Relaxed structures from a DFT study of interstitial F at the 1/2⟨111⟩ edge dislocation in Nb (Im-3m)

They can include metastable forms and reference structures, such as a clean host or a free molecule. Learned potentials proposed many of the starting structures, and made any amorphous part.

The defect in the dipole's cell (FNb414), relaxed in PBEsol with the first 232 atoms held:
415
Lattice="32.6508 0 0 0.5205 27.8185 -2.6723 0 0 8.0168" pbc="T T T"
Nb 3.41 17.716 -1.375
Nb 6.192 17.789 -1.361
Nb 11.879 22.409 -1.353
Nb 11.954 26.943 -1.353
Nb 9.033 27.004 -1.351
Nb 8.995 17.804 -1.336
Nb 11.789 17.762 -1.32
Nb 3.279 22.367 -1.34
Nb 6.155 22.422 -1.344
Nb 9.017 22.437 -1.348
Nb 3.171 26.859 -1.346
Nb 6.121 26.969 -1.348
Nb 3.302 5.685 -0.053
Nb 6.39 5.885 -0.086
Nb 0.581 1.146 -0.026
Nb 3.584 1.307 -0.032
Nb 12.477 1.31 0.004
Nb 6.557 1.438 -0.029
Nb 9.505 1.443 -0.002
Nb 21.5 5.403 -0.008
Nb 27.224 5.407 -0.016
Nb 18.624 5.462 0.002
Nb 30.104 5.469 -0.021
Nb 0.351 5.561 -0.037
Nb 15.724 5.557 0.021
Nb 12.765 5.692 0.037
Nb 21.573 10.046 -0.038
Nb 24.371 10.016 -0.019
Nb 27.172 10.042 0.006
Nb 18.805 10.137 -0.041
Nb 29.946 10.129 0.016
Nb 16.091 10.279 -0.03
Nb 32.67 10.267 0.012
Nb 2.693 10.448 0
Nb 13.425 10.468 -0.014
Nb 5.356 10.669 -0.003
Nb 10.761 10.688 -0.009
Nb 8.059 10.792 -0.005
Nb 2.559 15.285 -0.034
Nb 13.566 15.306 0.016
Nb 5.293 15.411 -0.029
Nb 10.831 15.423 0.014
Nb 8.061 15.461 -0.008
Nb 5.227 20.105 -0.019
Nb 8.063 20.132 -0.009
Nb 10.899 20.116 -0.001
Nb 5.172 24.683 -0.001
Nb 8.065 24.728 -0.011
Nb 10.952 24.707 -0.021
Nb 9.659 5.895 0.06
Nb 4.67 8.166 1.25
Nb 7.227 8.385 1.241
Nb 32.135 3.3 1.299
Nb 2.482 3.455 1.286
Nb 5.515 3.633 1.29
Nb 8.533 3.694 1.328
Nb 20.587 7.726 1.312
Nb 23.418 7.691 1.316
Nb 26.255 7.699 1.328
Nb 29.085 7.746 1.334
Nb 17.778 7.8 1.318
Nb 31.895 7.833 1.331
Nb 15.009 7.916 1.344
Nb 2.006 7.959 1.305
Nb 31.684 12.628 1.341
Nb 1.711 12.812 1.332
Nb 15.299 12.77 1.318
Nb 4.395 12.996 1.317
Nb 12.624 12.958 1.338
Nb 7.131 13.103 1.322
Nb 9.905 13.091 1.343
Nb 4.333 17.747 1.3
Nb 7.125 17.8 1.319
Nb 9.928 17.796 1.343
Nb 4.239 22.39 1.33
Nb 7.11 22.431 1.327
Nb 9.97 22.432 1.323
Nb 12.837 22.391 1.317
Nb 4.16 26.903 1.324
Nb 12.938 26.906 1.319
Nb 7.095 26.991 1.324
Nb 10.002 26.994 1.32
Nb 14.587 3.4 1.363
Nb 11.556 3.588 1.361
Nb 12.324 8.103 1.392
Nb 9.76 8.363 1.449
Nb 12.713 17.734 1.354
Nb 1.583 1.199 2.643
Nb 4.579 1.356 2.639
Nb 7.54 1.46 2.65
Nb 31.067 5.497 2.647
Nb 1.327 5.598 2.631
Nb 4.307 5.744 2.611
Nb 7.445 5.911 2.619
Nb 22.504 10.029 2.639
Nb 19.723 10.1 2.63
Nb 16.988 10.227 2.637
Nb 0.761 15.171 2.644
Nb 3.465 15.334 2.638
Nb 6.213 15.436 2.649
Nb 3.344 20.066 2.65
Nb 11.918 24.685 2.648
Nb 13.477 1.254 2.675
Nb 10.491 1.409 2.674
Nb 19.585 5.438 2.669
Nb 28.182 5.424 2.655
Nb 16.697 5.521 2.687
Nb 13.761 5.641 2.702
Nb 10.708 5.841 2.738
Nb 25.306 10.019 2.662
Nb 28.101 10.064 2.683
Nb 30.86 10.171 2.688
Nb 0.913 10.322 2.68
Nb 14.311 10.4 2.653
Nb 3.578 10.52 2.668
Nb 11.655 10.622 2.663
Nb 6.257 10.727 2.669
Nb 8.96 10.781 2.669
Nb 14.467 15.253 2.684
Nb 11.748 15.392 2.689
Nb 8.987 15.458 2.673
Nb 6.172 20.118 2.656
Nb 9.008 20.131 2.667
Nb 11.842 20.102 2.672
Nb 3.228 24.626 2.676
Nb 6.139 24.705 2.668
Nb 9.026 24.729 2.659
Nb 5.519 8.267 3.889
Nb 0.478 3.348 3.967
Nb 15.587 3.345 4.031
Nb 3.492 3.516 3.958
Nb 12.568 3.525 4.036
Nb 6.523 3.672 3.973
Nb 9.539 3.677 4.014
Nb 21.529 7.71 3.985
Nb 24.364 7.689 3.992
Nb 27.2 7.711 4.003
Nb 18.711 7.77 3.987
Nb 30.025 7.771 4.008
Nb 0.172 7.871 3.996
Nb 15.926 7.873 4.006
Nb 2.905 8.016 3.965
Nb 13.208 8.029 4.043
Nb 8.07 8.384 3.988
Nb 16.19 12.708 3.986
Nb 32.579 12.689 4.011
Nb 2.602 12.876 4
Nb 13.518 12.897 4.004
Nb 5.299 13.046 3.986
Nb 8.057 13.111 4.001
Nb 10.819 13.059 4.019
Nb 2.492 17.678 3.969
Nb 13.632 17.699 4.026
Nb 5.261 17.772 3.977
Nb 8.06 17.805 4
Nb 10.86 17.782 4.021
Nb 5.198 22.408 4.001
Nb 8.063 22.436 3.999
Nb 10.923 22.423 3.994
Nb 2.176 26.812 4.002
Nb 5.144 26.94 3.997
Nb 13.928 26.86 3.991
Nb 8.065 27.003 3.995
Nb 10.976 26.972 3.992
Nb 10.613 8.295 4.126
Nb 14.479 1.197 5.348
Nb 2.585 1.254 5.315
Nb 5.571 1.402 5.312
Nb 11.483 1.362 5.349
Nb 8.523 1.462 5.334
Nb 20.543 5.418 5.339
Nb 26.268 5.395 5.329
Nb 29.142 5.445 5.326
Nb 32.032 5.528 5.313
Nb 2.31 5.639 5.299
Nb 5.342 5.82 5.266
Nb 23.437 10.02 5.318
Nb 26.24 10.027 5.343
Nb 20.645 10.069 5.304
Nb 17.893 10.18 5.306
Nb 15.199 10.337 5.321
Nb 1.804 10.383 5.349
Nb 12.541 10.544 5.335
Nb 4.464 10.599 5.34
Nb 9.86 10.743 5.339
Nb 7.158 10.771 5.339
Nb 1.658 15.23 5.313
Nb 4.376 15.377 5.312
Nb 7.136 15.454 5.328
Nb 4.285 20.088 5.324
Nb 7.117 20.128 5.332
Nb 9.954 20.126 5.343
Nb 12.782 20.083 5.344
Nb 4.203 24.656 5.346
Nb 7.102 24.72 5.337
Nb 9.988 24.722 5.328
Nb 12.888 24.658 5.317
Nb 17.661 5.49 5.352
Nb 14.746 5.596 5.37
Nb 11.752 5.76 5.393
Nb 8.58 5.912 5.356
Nb 29.026 10.093 5.359
Nb 31.768 10.217 5.36
Nb 9.91 15.445 5.353
Nb 12.66 15.353 5.362
Nb 31.147 3.257 6.648
Nb 1.477 3.4 6.634
Nb 4.504 3.579 6.631
Nb 3.794 8.084 6.621
Nb 6.368 8.347 6.551
Nb 16.581 3.294 6.699
Nb 13.58 3.459 6.709
Nb 10.547 3.64 6.699
Nb 7.53 3.692 6.659
Nb 19.647 7.746 6.658
Nb 22.473 7.699 6.658
Nb 25.31 7.691 6.669
Nb 28.143 7.726 6.677
Nb 16.848 7.834 6.669
Nb 30.961 7.8 6.679
Nb 1.093 7.912 6.66
Nb 14.101 7.968 6.701
Nb 8.903 8.386 6.742
Nb 17.082 12.647 6.652
Nb 30.786 12.571 6.689
Nb 0.82 12.751 6.68
Nb 14.409 12.833 6.669
Nb 3.497 12.938 6.667
Nb 11.725 13.014 6.689
Nb 6.211 13.083 6.66
Nb 8.982 13.107 6.681
Nb 11.458 8.194 6.768
Nb 25.281 17.04 -1.371
Nb 27.969 17.222 -1.386
Nb 30.633 17.418 -1.386
Nb 0.671 17.582 -1.385
Nb 23.806 21.906 -1.384
Nb 27.189 22.013 -1.355
Nb 30.175 22.168 -1.352
Nb 14.747 22.345 -1.35
Nb 14.92 26.814 -1.352
Nb 22.58 17.073 -1.331
Nb 19.898 17.292 -1.324
Nb 17.235 17.495 -1.315
Nb 14.54 17.654 -1.315
Nb 20.586 22.08 -1.325
Nb 17.626 22.241 -1.337
Nb 33.059 22.277 -1.348
Nb 23.895 26.365 -1.342
Nb 26.856 26.426 -1.342
Nb 20.927 26.472 -1.34
Nb 17.924 26.647 -1.348
Nb 29.845 26.567 -1.337
Nb 32.841 26.719 -1.341
Nb 21.827 19.551 -0.069
Nb 21.44 0.849 -0.004
Nb 24.354 0.822 -0.003
Nb 27.274 0.883 -0.012
Nb 18.485 0.976 0.004
Nb 30.237 1.001 -0.017
Nb 15.483 1.143 0.004
Nb 24.359 5.386 -0.013
Nb 24.38 14.689 -0.019
Nb 21.622 14.763 -0.03
Nb 27.139 14.765 -0.011
Nb 18.926 14.938 -0.012
Nb 29.837 14.926 -0.026
Nb 16.253 15.13 0.004
Nb 32.513 15.11 -0.03
Nb 24.379 19.403 -0.003
Nb 26.938 19.541 0.018
Nb 19.209 19.798 0.002
Nb 29.551 19.783 -0.034
Nb 32.275 19.923 -0.034
Nb 2.41 20.033 -0.028
Nb 16.487 19.953 0.01
Nb 13.71 20.059 0.006
Nb 22.888 24.13 0.006
Nb 25.94 24.177 -0.03
Nb 19.814 24.32 -0.009
Nb 28.974 24.318 -0.007
Nb 16.801 24.507 -0.023
Nb 31.96 24.471 0.003
Nb 2.258 24.593 0.002
Nb 13.855 24.631 -0.025
Nb 25.256 21.882 1.052
Nb 20.502 3.142 1.343
Nb 23.392 3.099 1.328
Nb 26.278 3.116 1.319
Nb 29.187 3.189 1.312
Nb 20.69 12.436 1.295
Nb 23.451 12.355 1.31
Nb 26.229 12.371 1.331
Nb 28.977 12.471 1.342
Nb 17.975 12.584 1.302
Nb 23.472 17.015 1.331
Nb 26.183 17.073 1.299
Nb 20.779 17.204 1.344
Nb 28.863 17.28 1.292
Nb 31.526 17.473 1.287
Nb 1.578 17.631 1.292
Nb 21.555 21.987 1.278
Nb 28.21 22.071 1.301
Nb 18.606 22.192 1.317
Nb 31.125 22.207 1.315
Nb 1.363 22.308 1.325
Nb 15.71 22.315 1.323
Nb 21.945 26.413 1.336
Nb 24.877 26.386 1.337
Nb 27.848 26.473 1.339
Nb 18.94 26.581 1.326
Nb 30.843 26.62 1.335
Nb 1.187 26.769 1.33
Nb 15.922 26.76 1.322
Nb 17.572 3.247 1.351
Nb 18.125 17.429 1.351
Nb 15.447 17.607 1.359
Nb 22.532 14.715 2.645
Nb 30.729 14.989 2.644
Nb 22.643 19.403 2.597
Nb 30.436 19.837 2.639
Nb 0.545 19.966 2.637
Nb 20.849 24.235 2.649
Nb 17.807 24.455 2.645
Nb 14.836 24.592 2.648
Nb 22.412 0.83 2.669
Nb 25.321 0.829 2.668
Nb 19.476 0.93 2.678
Nb 28.256 0.917 2.659
Nb 16.486 1.086 2.678
Nb 31.235 1.052 2.654
Nb 22.451 5.393 2.662
Nb 25.312 5.39 2.658
Nb 25.311 14.695 2.658
Nb 28.048 14.809 2.656
Nb 19.815 14.871 2.653
Nb 17.144 15.066 2.672
Nb 25.218 19.344 2.706
Nb 20.096 19.731 2.661
Nb 27.762 19.655 2.664
Nb 17.406 19.91 2.677
Nb 14.642 20.033 2.68
Nb 23.896 24.146 2.656
Nb 26.962 24.205 2.656
Nb 29.967 24.372 2.676
Nb 32.944 24.512 2.672
F 24.285 21.935 2.952
Nb 21.467 3.121 4.01
Nb 24.353 3.097 3.997
Nb 27.244 3.136 3.988
Nb 18.555 3.205 4.021
Nb 30.165 3.223 3.981
Nb 21.607 12.401 3.971
Nb 24.38 12.351 3.988
Nb 27.151 12.399 4.009
Nb 18.875 12.529 3.971
Nb 29.884 12.52 4.016
Nb 24.379 17.002 3.986
Nb 21.667 17.126 4.019
Nb 27.084 17.148 3.966
Nb 19.004 17.359 4.021
Nb 29.745 17.356 3.963
Nb 32.42 17.533 3.96
Nb 16.344 17.552 4.03
Nb 26.25 21.959 4.014
Nb 19.554 22.137 4.013
Nb 29.188 22.123 3.999
Nb 32.09 22.244 3.993
Nb 2.323 22.339 3.999
Nb 16.677 22.282 4
Nb 13.793 22.37 3.993
Nb 22.909 26.399 3.994
Nb 25.844 26.383 4.002
Nb 19.932 26.525 3.997
Nb 28.837 26.514 4.012
Nb 16.922 26.706 3.992
Nb 31.842 26.669 4.004
Nb 22.412 21.93 4.117
Nb 23.384 0.83 5.343
Nb 20.46 0.887 5.346
Nb 26.296 0.852 5.339
Nb 17.487 1.028 5.35
Nb 29.245 0.957 5.331
Nb 32.235 1.1 5.321
Nb 23.406 5.387 5.332
Nb 23.463 14.701 5.322
Nb 26.231 14.726 5.335
Nb 20.716 14.816 5.32
Nb 28.94 14.873 5.324
Nb 18.032 15.003 5.341
Nb 31.62 15.051 5.316
Nb 23.505 19.388 5.29
Nb 20.949 19.637 5.316
Nb 28.644 19.732 5.315
Nb 31.354 19.885 5.306
Nb 1.476 20.003 5.311
Nb 27.954 24.248 5.337
Nb 18.8 24.396 5.332
Nb 30.97 24.423 5.348
Nb 1.281 24.553 5.344
Nb 15.821 24.554 5.319
Nb 15.36 15.192 5.353
Nb 26.043 19.511 5.387
Nb 18.304 19.859 5.353
Nb 15.568 19.996 5.354
Nb 21.833 24.2 5.354
Nb 24.898 24.157 5.354
Nb 22.527 12.375 6.647
Nb 19.781 12.481 6.64
Nb 22.43 3.106 6.679
Nb 25.314 3.103 6.668
Nb 19.529 3.173 6.691
Nb 28.212 3.157 6.658
Nb 25.305 12.358 6.669
Nb 28.065 12.432 6.685

The defect in the dipole's cell (FNb414), relaxed in PBEsol with the first 229 atoms held:
415
Lattice="32.6508 0 0 0.5205 27.8185 -2.6723 0 0 8.0168" pbc="T T T"
Nb 3.41 17.716 -1.375
Nb 6.192 17.789 -1.361
Nb 11.879 22.409 -1.353
Nb 11.954 26.943 -1.353
Nb 9.033 27.004 -1.351
Nb 8.995 17.804 -1.336
Nb 11.789 17.762 -1.32
Nb 3.279 22.367 -1.34
Nb 6.155 22.422 -1.344
Nb 9.017 22.437 -1.348
Nb 3.171 26.859 -1.346
Nb 6.121 26.969 -1.348
Nb 3.302 5.685 -0.053
Nb 6.39 5.885 -0.086
Nb 0.581 1.146 -0.026
Nb 3.584 1.307 -0.032
Nb 12.477 1.31 0.004
Nb 6.557 1.438 -0.029
Nb 9.505 1.443 -0.002
Nb 27.224 5.407 -0.016
Nb 18.624 5.462 0.002
Nb 30.104 5.469 -0.021
Nb 0.351 5.561 -0.037
Nb 15.724 5.557 0.021
Nb 12.765 5.692 0.037
Nb 21.573 10.046 -0.038
Nb 24.371 10.016 -0.019
Nb 27.172 10.042 0.006
Nb 18.805 10.137 -0.041
Nb 29.946 10.129 0.016
Nb 16.091 10.279 -0.03
Nb 32.67 10.267 0.012
Nb 2.693 10.448 0
Nb 13.425 10.468 -0.014
Nb 5.356 10.669 -0.003
Nb 10.761 10.688 -0.009
Nb 8.059 10.792 -0.005
Nb 32.517 15.11 -0.025
Nb 2.559 15.285 -0.034
Nb 13.566 15.306 0.016
Nb 5.293 15.411 -0.029
Nb 10.831 15.423 0.014
Nb 8.061 15.461 -0.008
Nb 2.405 20.04 -0.023
Nb 5.227 20.105 -0.019
Nb 8.063 20.132 -0.009
Nb 10.899 20.116 -0.001
Nb 2.25 24.59 0.007
Nb 5.172 24.683 -0.001
Nb 8.065 24.728 -0.011
Nb 10.952 24.707 -0.021
Nb 9.659 5.895 0.06
Nb 4.67 8.166 1.25
Nb 7.227 8.385 1.241
Nb 32.135 3.3 1.299
Nb 2.482 3.455 1.286
Nb 5.515 3.633 1.29
Nb 8.533 3.694 1.328
Nb 20.587 7.726 1.312
Nb 23.418 7.691 1.316
Nb 26.255 7.699 1.328
Nb 29.085 7.746 1.334
Nb 17.778 7.8 1.318
Nb 31.895 7.833 1.331
Nb 15.009 7.916 1.344
Nb 2.006 7.959 1.305
Nb 28.975 12.471 1.346
Nb 17.977 12.588 1.302
Nb 31.684 12.628 1.341
Nb 1.711 12.812 1.332
Nb 15.299 12.77 1.318
Nb 4.395 12.996 1.317
Nb 12.624 12.958 1.338
Nb 7.131 13.103 1.322
Nb 9.905 13.091 1.343
Nb 1.579 17.634 1.296
Nb 4.333 17.747 1.3
Nb 7.125 17.8 1.319
Nb 9.928 17.796 1.343
Nb 4.239 22.39 1.33
Nb 7.11 22.431 1.327
Nb 9.97 22.432 1.323
Nb 4.16 26.903 1.324
Nb 12.938 26.906 1.319
Nb 7.095 26.991 1.324
Nb 10.002 26.994 1.32
Nb 14.587 3.4 1.363
Nb 11.556 3.588 1.361
Nb 12.324 8.103 1.392
Nb 9.76 8.363 1.449
Nb 12.713 17.734 1.354
Nb 1.583 1.199 2.643
Nb 4.579 1.356 2.639
Nb 7.54 1.46 2.65
Nb 31.067 5.497 2.647
Nb 1.327 5.598 2.631
Nb 4.307 5.744 2.611
Nb 7.445 5.911 2.619
Nb 22.504 10.029 2.639
Nb 19.723 10.1 2.63
Nb 16.988 10.227 2.637
Nb 0.761 15.171 2.644
Nb 3.465 15.334 2.638
Nb 6.213 15.436 2.649
Nb 3.344 20.066 2.65
Nb 11.918 24.685 2.648
Nb 13.477 1.254 2.675
Nb 10.491 1.409 2.674
Nb 28.182 5.424 2.655
Nb 16.697 5.521 2.687
Nb 13.761 5.641 2.702
Nb 10.708 5.841 2.738
Nb 25.306 10.019 2.662
Nb 28.101 10.064 2.683
Nb 30.86 10.171 2.688
Nb 0.913 10.322 2.68
Nb 14.311 10.4 2.653
Nb 3.578 10.52 2.668
Nb 11.655 10.622 2.663
Nb 6.257 10.727 2.669
Nb 8.96 10.781 2.669
Nb 14.467 15.253 2.684
Nb 11.748 15.392 2.689
Nb 8.987 15.458 2.673
Nb 6.172 20.118 2.656
Nb 9.008 20.131 2.667
Nb 11.842 20.102 2.672
Nb 3.228 24.626 2.676
Nb 6.139 24.705 2.668
Nb 9.026 24.729 2.659
Nb 5.519 8.267 3.889
Nb 0.478 3.348 3.967
Nb 15.587 3.345 4.031
Nb 3.492 3.516 3.958
Nb 12.568 3.525 4.036
Nb 6.523 3.672 3.973
Nb 9.539 3.677 4.014
Nb 21.529 7.71 3.985
Nb 24.364 7.689 3.992
Nb 27.2 7.711 4.003
Nb 18.711 7.77 3.987
Nb 30.025 7.771 4.008
Nb 0.172 7.871 3.996
Nb 15.926 7.873 4.006
Nb 2.905 8.016 3.965
Nb 13.208 8.029 4.043
Nb 8.07 8.384 3.988
Nb 29.883 12.518 4.019
Nb 16.19 12.708 3.986
Nb 32.579 12.689 4.011
Nb 2.602 12.876 4
Nb 13.518 12.897 4.004
Nb 5.299 13.046 3.986
Nb 8.057 13.111 4.001
Nb 10.819 13.059 4.019
Nb 2.492 17.678 3.969
Nb 5.261 17.772 3.977
Nb 8.06 17.805 4
Nb 10.86 17.782 4.021
Nb 2.317 22.342 4.008
Nb 5.198 22.408 4.001
Nb 8.063 22.436 3.999
Nb 10.923 22.423 3.994
Nb 2.176 26.812 4.002
Nb 5.144 26.94 3.997
Nb 8.065 27.003 3.995
Nb 10.976 26.972 3.992
Nb 10.613 8.295 4.126
Nb 2.585 1.254 5.315
Nb 5.571 1.402 5.312
Nb 11.483 1.362 5.349
Nb 8.523 1.462 5.334
Nb 29.142 5.445 5.326
Nb 32.032 5.528 5.313
Nb 2.31 5.639 5.299
Nb 5.342 5.82 5.266
Nb 23.437 10.02 5.318
Nb 26.24 10.027 5.343
Nb 20.645 10.069 5.304
Nb 17.893 10.18 5.306
Nb 15.199 10.337 5.321
Nb 1.804 10.383 5.349
Nb 12.541 10.544 5.335
Nb 4.464 10.599 5.34
Nb 9.86 10.743 5.339
Nb 7.158 10.771 5.339
Nb 1.658 15.23 5.313
Nb 4.376 15.377 5.312
Nb 7.136 15.454 5.328
Nb 4.285 20.088 5.324
Nb 7.117 20.128 5.332
Nb 9.954 20.126 5.343
Nb 4.203 24.656 5.346
Nb 7.102 24.72 5.337
Nb 9.988 24.722 5.328
Nb 17.661 5.49 5.352
Nb 14.746 5.596 5.37
Nb 11.752 5.76 5.393
Nb 8.58 5.912 5.356
Nb 29.026 10.093 5.359
Nb 31.768 10.217 5.36
Nb 9.91 15.445 5.353
Nb 12.66 15.353 5.362
Nb 31.147 3.257 6.648
Nb 1.477 3.4 6.634
Nb 4.504 3.579 6.631
Nb 3.794 8.084 6.621
Nb 6.368 8.347 6.551
Nb 13.58 3.459 6.709
Nb 10.547 3.64 6.699
Nb 7.53 3.692 6.659
Nb 19.647 7.746 6.658
Nb 22.473 7.699 6.658
Nb 25.31 7.691 6.669
Nb 28.143 7.726 6.677
Nb 16.848 7.834 6.669
Nb 30.961 7.8 6.679
Nb 1.093 7.912 6.66
Nb 14.101 7.968 6.701
Nb 8.903 8.386 6.742
Nb 17.082 12.647 6.652
Nb 30.786 12.571 6.689
Nb 0.82 12.751 6.68
Nb 14.409 12.833 6.669
Nb 3.497 12.938 6.667
Nb 11.725 13.014 6.689
Nb 6.211 13.083 6.66
Nb 8.982 13.107 6.681
Nb 11.458 8.194 6.768
Nb 25.274 17.032 -1.36
Nb 27.979 17.2 -1.363
Nb 30.641 17.412 -1.374
Nb 0.673 17.583 -1.378
Nb 23.886 21.905 -1.414
Nb 20.61 22.084 -1.38
Nb 17.639 22.235 -1.37
Nb 14.747 22.343 -1.356
Nb 23.882 26.403 -1.359
Nb 20.904 26.502 -1.373
Nb 17.909 26.655 -1.362
Nb 14.917 26.813 -1.354
Nb 22.576 17.08 -1.338
Nb 19.903 17.296 -1.333
Nb 17.241 17.498 -1.326
Nb 14.541 17.654 -1.316
Nb 27.146 21.984 -1.305
Nb 30.153 22.169 -1.34
Nb 33.054 22.279 -1.335
Nb 26.862 26.417 -1.335
Nb 29.843 26.566 -1.333
Nb 32.838 26.719 -1.336
Nb 21.828 19.55 -0.095
Nb 19.789 24.337 -0.051
Nb 22.736 24.316 -0.108
Nb 24.351 0.814 -0.008
Nb 21.435 0.867 -0.016
Nb 27.271 0.873 -0.011
Nb 18.476 0.986 -0.005
Nb 30.235 1.001 -0.015
Nb 15.478 1.145 0.002
Nb 21.5 5.404 -0.009
Nb 24.36 5.386 -0.013
Nb 24.377 14.697 -0.02
Nb 21.619 14.765 -0.028
Nb 27.14 14.757 -0.005
Nb 18.926 14.941 -0.014
Nb 29.842 14.921 -0.019
Nb 16.255 15.132 0.002
Nb 24.381 19.396 -0.013
Nb 19.213 19.808 -0.018
Nb 29.556 19.773 -0.004
Nb 32.272 19.925 -0.021
Nb 16.49 19.953 -0.004
Nb 13.711 20.06 0.004
Nb 25.99 24.172 -0.02
Nb 28.97 24.317 0.01
Nb 16.811 24.509 -0.039
Nb 31.948 24.468 0.015
Nb 13.857 24.628 -0.026
Nb 26.948 19.506 0.064
F 23.537 22.55 0.906
Nb 23.395 3.098 1.33
Nb 26.28 3.112 1.318
Nb 20.499 3.155 1.338
Nb 29.186 3.187 1.311
Nb 17.568 3.255 1.347
Nb 20.689 12.438 1.297
Nb 23.448 12.36 1.309
Nb 26.224 12.374 1.332
Nb 23.468 17.032 1.32
Nb 26.188 17.067 1.309
Nb 20.779 17.212 1.341
Nb 28.876 17.269 1.31
Nb 18.123 17.431 1.342
Nb 31.533 17.471 1.299
Nb 21.451 21.99 1.316
Nb 18.577 22.184 1.306
Nb 31.113 22.206 1.345
Nb 1.358 22.311 1.335
Nb 15.712 22.314 1.316
Nb 12.833 22.392 1.32
Nb 24.865 26.332 1.335
Nb 21.904 26.451 1.32
Nb 27.843 26.459 1.345
Nb 18.916 26.597 1.313
Nb 30.84 26.622 1.342
Nb 1.185 26.769 1.333
Nb 15.916 26.763 1.319
Nb 15.446 17.606 1.355
Nb 25.48 21.772 1.394
Nb 28.253 22.054 1.36
Nb 22.535 14.732 2.645
Nb 22.662 19.453 2.562
Nb 20.09 19.723 2.641
Nb 0.544 19.971 2.648
Nb 20.809 24.255 2.649
Nb 17.793 24.445 2.643
Nb 14.834 24.592 2.645
Nb 22.411 0.849 2.667
Nb 25.322 0.825 2.67
Nb 28.254 0.911 2.665
Nb 19.463 0.952 2.666
Nb 16.476 1.093 2.674
Nb 31.233 1.05 2.656
Nb 19.584 5.442 2.669
Nb 22.455 5.395 2.662
Nb 25.315 5.39 2.657
Nb 25.308 14.703 2.659
Nb 28.046 14.804 2.665
Nb 19.817 14.878 2.654
Nb 30.732 14.986 2.651
Nb 17.145 15.069 2.671
Nb 25.211 19.387 2.726
Nb 27.769 19.652 2.701
Nb 30.442 19.835 2.669
Nb 17.403 19.911 2.668
Nb 14.641 20.028 2.679
Nb 23.895 24.131 2.676
Nb 26.928 24.178 2.697
Nb 29.96 24.374 2.703
Nb 32.943 24.512 2.683
Nb 21.473 3.125 4.006
Nb 24.359 3.095 3.999
Nb 27.243 3.131 3.988
Nb 18.553 3.211 4.015
Nb 30.163 3.221 3.981
Nb 21.606 12.405 3.971
Nb 24.375 12.355 3.988
Nb 27.146 12.398 4.013
Nb 18.876 12.532 3.971
Nb 24.384 17.021 3.983
Nb 21.68 17.145 4.013
Nb 27.092 17.127 3.98
Nb 29.748 17.35 3.976
Nb 19.016 17.37 4.015
Nb 32.423 17.532 3.967
Nb 16.345 17.554 4.025
Nb 13.627 17.696 4.028
Nb 22.7 21.932 4.007
Nb 19.603 22.132 3.983
Nb 29.167 22.125 4.044
Nb 32.09 22.245 4.018
Nb 16.666 22.274 3.994
Nb 13.787 22.368 3.993
Nb 22.903 26.397 3.994
Nb 25.843 26.365 4.009
Nb 19.912 26.537 3.977
Nb 28.832 26.503 4.013
Nb 16.91 26.705 3.986
Nb 31.837 26.667 4.01
Nb 13.921 26.863 3.99
Nb 26.08 21.911 4.11
Nb 23.387 0.817 5.334
Nb 26.29 0.842 5.333
Nb 20.453 0.893 5.328
Nb 17.477 1.035 5.342
Nb 29.24 0.952 5.333
Nb 32.234 1.099 5.322
Nb 14.475 1.201 5.347
Nb 20.544 5.419 5.34
Nb 23.408 5.386 5.335
Nb 26.268 5.395 5.33
Nb 23.456 14.709 5.319
Nb 26.225 14.723 5.34
Nb 20.717 14.823 5.319
Nb 28.943 14.865 5.332
Nb 18.035 15.006 5.337
Nb 31.626 15.047 5.321
Nb 23.542 19.444 5.27
Nb 20.977 19.652 5.283
Nb 18.32 19.863 5.335
Nb 31.356 19.883 5.328
Nb 1.476 20.004 5.319
Nb 15.569 19.992 5.348
Nb 12.774 20.082 5.347
Nb 24.877 24.123 5.348
Nb 21.844 24.2 5.298
Nb 18.803 24.386 5.303
Nb 15.812 24.548 5.313
Nb 12.88 24.661 5.32
Nb 15.361 15.193 5.352
Nb 26.078 19.454 5.433
Nb 28.658 19.719 5.354
Nb 27.943 24.24 5.358
Nb 30.968 24.419 5.362
Nb 1.279 24.556 5.352
Nb 22.525 12.377 6.646
Nb 19.78 12.483 6.64
Nb 22.434 3.104 6.676
Nb 25.317 3.097 6.665
Nb 19.528 3.178 6.687
Nb 28.213 3.156 6.657
Nb 16.58 3.298 6.698
Nb 25.3 12.359 6.669
Nb 28.064 12.428 6.689
